Relaxed structures from a DFT study of a free-standing (100) film of 3 cation layers cut from θ (C2/m) Al2O3; indexed on a 11.8 × 2.9 × 5.6 Å cell, bare

They can include metastable forms, forms that only their symmetry keeps from distorting, and reference structures, such as a clean host or a free molecule. Many lattices were held, and may come from another functional. Learned potentials proposed many of the starting structures, and made any amorphous part.

A film (6 Al and 9 O atoms), relaxed in r2SCAN+rVV10:
15
Lattice="2.9037 0 0 0 5.6099 0 0 0 21.7" pbc="T T F"
O 1.455 3.815 7.019
Al 0.003 4.107 7.8
O 0.003 0.197 8.529
Al 1.455 1.322 8.853
O 0.003 2.607 9
O 1.455 1.396 10.738
Al 0.003 2.798 10.906
O 1.455 3.954 10.869
Al 1.455 5.496 11.67
O 0.003 5.536 12.627
O 0.003 2.674 12.808
Al 1.455 2.693 13.826
Al 0.003 5.509 14.438
O 1.455 1.119 14.681
O 1.455 4.279 14.654
